Relaxed surfaces of ReDyK2O6 (Fm-3m)

Miller indices refer to the conventional cell with roughly a = 8.2 Å. A slab's termination, or an adsorbate's site, needn't be the most stable one. Unless it was free, the lattice is the bulk crystal's, which may come from another functional.

A (100) slab (3 Dy, 6 K, 18 O and 3 Re atoms), relaxed in r2SCAN:
30
Lattice="5.8297 0 0 0 5.8297 0 0 0 27.9267" pbc="T T F"
K 2.915 0 7.972
O 2.915 2.915 7.975
Re 2.915 2.915 9.747
O 1.587 1.549 9.803
O 4.243 1.549 9.803
O 1.587 4.28 9.803
O 4.243 4.28 9.803
Dy 0 0 9.993
O 2.915 2.915 11.691
K 0 2.915 11.823
K 2.915 0 11.878
O 0 0 12.08
Re 0 0 13.963
O 1.316 1.316 13.963
O 4.513 1.316 13.963
Dy 2.915 2.915 13.963
O 1.316 4.514 13.963
O 4.513 4.514 13.963
O 0 0 15.847
K 2.915 0 16.048
K 0 2.915 16.104
O 2.915 2.915 16.236
Dy 0 0 17.934
O 1.587 1.549 18.123
O 4.243 1.549 18.123
O 1.587 4.28 18.123
O 4.243 4.28 18.123
Re 2.915 2.915 18.18
K 2.915 0 19.955
O 2.915 2.915 19.951

A (100) slab (3 Dy, 6 K, 18 O and 3 Re atoms), relaxed in r2SCAN with the first 10 atoms held:
30
Lattice="5.8297 0 0 0 5.8297 0 0 0 26.0513" pbc="T T F"
O 2.915 2.915 11.902
K 2.915 0 12.088
K 0 2.915 12.088
O 0 0 12.274
Re 0 0 14.149
O 1.326 1.326 14.149
O 4.504 1.326 14.149
Dy 2.915 2.915 14.149
O 1.326 4.504 14.149
O 4.504 4.504 14.149
O 0 0 7.758
K 2.915 0 7.842
K 0 2.915 7.842
O 2.915 2.915 8.1
Dy 0 0 9.821
Re 2.915 2.915 9.885
O 1.595 1.595 10.022
O 4.234 1.595 10.022
O 1.595 4.234 10.022
O 4.234 4.234 10.022
K 2.915 0 16.146
K 0 2.915 16.146
O 0 0 16.218
O 2.915 2.915 16.418
Re 2.915 2.915 18.172
Dy 0 0 18.303
O 1.627 1.627 18.5
O 4.202 1.627 18.5
O 1.627 4.202 18.5
O 4.202 4.202 18.5

A (210) slab (6 Dy, 12 K, 36 O and 6 Re atoms), relaxed in r2SCAN:
60
Lattice="8.2444 0 0 -4.1222 9.2176 0 0 0 26.6211" pbc="T T F"
O -0.001 5.013 7.098
K 1.988 8.916 7.722
O 4.317 1.313 8.717
O 1.949 5.502 8.673
Re 0.052 5.571 8.723
O -1.817 5.501 8.836
O -0.094 0.873 8.955
Dy 4.17 5.624 8.952
O 0.095 7.32 9.077
K 2.064 2.608 9.355
K 6.201 2.758 9.709
O 4.082 7.522 9.687
O 0.12 4.463 10.158
Dy 4.077 0.12 10.323
Re 8.211 0.061 10.54
O 2.222 9.14 10.613
O -2.302 9.207 10.586
O 4.123 4.534 10.685
O -0.049 1.658 11.472
K 2.114 6.498 11.524
O 4.123 2.001 11.637
K -2.126 6.521 11.555
O 5.999 3.737 12.337
O 4.108 8.317 12.256
Dy 0.021 3.673 12.427
O 2.269 3.716 12.365
Re 4.128 3.642 12.466
O -0.035 8.152 12.498
K 2.055 0.926 13.308
K 6.189 0.918 13.313
O 4.123 5.368 13.257
O -0.001 5.693 13.365
O 4.157 2.909 14.123
Re -0.006 7.419 14.155
Dy 4.101 7.389 14.195
O -1.877 7.325 14.284
O 1.853 7.345 14.257
O 0.014 2.744 14.365
O -0.001 9.06 14.984
O 0.049 0.185 15.149
K -1.996 4.54 15.066
K 2.009 4.563 15.097
O -0.001 6.527 15.937
O 1.9 1.922 16.008
O 6.424 1.854 16.035
Re 0.034 1.782 16.082
Dy 4.168 1.724 16.298
O 4.002 6.598 16.463
O 0.04 3.539 16.934
K -2.079 8.303 16.912
K 2.058 8.453 17.266
O 4.027 3.741 17.544
O 0.094 0.971 17.666
Dy -0.047 5.437 17.669
O -2.305 5.56 17.786
O 3.928 0.531 17.905
Re 4.07 5.49 17.898
O 2.173 5.559 17.948
K 2.134 2.145 18.899
O 4.123 6.048 19.524

A (110) slab (4 Dy, 8 K, 24 O and 4 Re atoms), relaxed in r2SCAN:
40
Lattice="5.8297 0 0 0 8.2444 0 0 0 26.9567" pbc="T T F"
O 1.35 0 7.851
O 4.48 0 7.851
Re 0 0 8.958
K 2.915 1.816 9.058
O 0 1.945 9.054
O 0 6.3 9.054
K 2.915 6.428 9.058
Dy 0 4.122 9.338
O 1.315 0 10.478
O 4.515 0 10.478
O 1.623 4.122 10.616
O 4.207 4.122 10.616
Dy 2.915 0 11.917
K 0 1.977 11.962
O 2.915 2.267 12.016
O 2.915 5.978 12.016
K 0 6.267 11.962
Re 2.915 4.122 12.07
O 1.558 4.122 13.286
O 4.272 4.122 13.286
O 1.357 0 13.671
O 4.473 0 13.671
Re 0 0 14.887
O 0 1.855 14.941
O 0 6.389 14.941
K 2.915 2.145 14.995
Dy 0 4.122 15.04
K 2.915 6.099 14.995
O 1.292 0 16.341
O 4.538 0 16.341
O 1.6 4.122 16.479
O 4.23 4.122 16.479
Dy 2.915 0 17.619
O 2.915 2.178 17.902
K 0 2.306 17.899
K 0 5.938 17.899
O 2.915 6.067 17.902
Re 2.915 4.122 17.999
O 1.565 4.122 19.105
O 4.265 4.122 19.105

A (311) slab (10 Dy, 20 K, 60 O and 10 Re atoms), relaxed in r2SCAN:
100
Lattice="10.0973 0 0 3.3658 11.163 0 0 0 27.989" pbc="T T F"
O 4.483 0.884 7.688
O 6.679 7.929 7.67
Dy 3.515 4.982 8.093
K 8.696 0.124 8.214
O 9.945 3.474 8.348
K 10.121 6.194 8.276
O 11.247 8.7 8.438
O 5.072 6.194 8.628
O 4.318 3.22 8.717
O 6.787 2.34 8.948
Re 5.212 1.532 9.096
O 7.516 5.421 9.146
Re 6.753 7.029 9.127
K 1.73 2.293 9.591
O 9.315 11.137 9.635
O 2.338 5.415 9.677
O 8.274 7.842 9.71
K 3.351 8.182 9.706
O 4.152 10.858 9.845
Dy 8.661 3.491 9.866
Dy 10.19 9.074 10.124
O 5.892 7.552 10.625
O 4.291 1.619 10.663
O 9.33 1.593 10.858
O 10.21 4.72 10.994
K 6.716 10.145 10.973
O 11.923 10.238 11.008
K 5.072 4.572 11.077
O 11.023 7.186 11.069
Re 3.38 11.146 11.444
Re 11.749 5.569 11.552
O 2.475 3.927 11.89
O 1.547 0.937 12.045
O 3.257 6.44 11.987
O 4.121 9.55 12.129
K 6.832 0.979 12.209
K 8.452 6.581 12.248
O 7.445 3.818 12.296
O 9.161 9.428 12.32
Dy 3.337 2.024 12.753
Dy 4.991 7.632 12.831
O 9.368 0.302 13.218
K 10.012 3.018 13.259
O 11.13 5.708 13.291
O 4.26 0.117 13.435
O 5.154 3.148 13.441
O 5.982 5.7 13.416
O 6.874 8.704 13.417
K 11.783 8.658 13.387
Re 6.732 4.059 13.994
Re 8.414 9.641 13.994
O 8.309 4.971 14.548
O 7.481 2.418 14.573
O 9.203 8.001 14.554
K 5.046 10.624 14.602
O 9.955 10.577 14.572
O 2.333 2.411 14.698
K 3.452 5.1 14.73
O 4.095 7.817 14.771
Dy 8.472 0.486 15.157
Dy 10.126 6.094 15.236
K 5.011 1.537 15.741
O 6.018 4.301 15.693
O 7.668 9.854 15.669
K 6.631 7.139 15.78
O 11.916 7.182 15.944
O 12.708 9.732 15.86
O 10.206 1.678 16.002
O 10.988 4.192 16.099
Re 1.715 2.55 16.437
Re 3.351 8.135 16.545
O 2.44 0.932 16.92
K 8.391 3.547 16.912
O 3.253 3.398 16.995
O 4.905 9.043 16.981
K 10.113 9.137 17.016
O 4.133 6.526 17.131
O 9.172 6.499 17.326
O 7.571 0.567 17.364
Dy 6.639 10.207 17.865
Dy 4.802 4.628 18.123
O 2.58 8.424 18.144
O 5.189 0.276 18.279
O 1.028 2.703 18.312
K 3.38 11.1 18.283
K 11.733 5.826 18.398
O 7.514 8.145 18.354
O 5.947 2.698 18.843
Re 6.71 1.089 18.862
Re 8.251 6.587 18.893
O 6.676 5.778 19.041
O 9.145 4.899 19.272
O 8.391 1.925 19.361
O 3.518 4.644 19.641
O 5.582 10.582 19.551
K 3.342 1.925 19.713
K 4.767 7.994 19.775
Dy 9.948 3.136 19.896
O 6.784 0.189 20.319
O 8.98 7.234 20.301
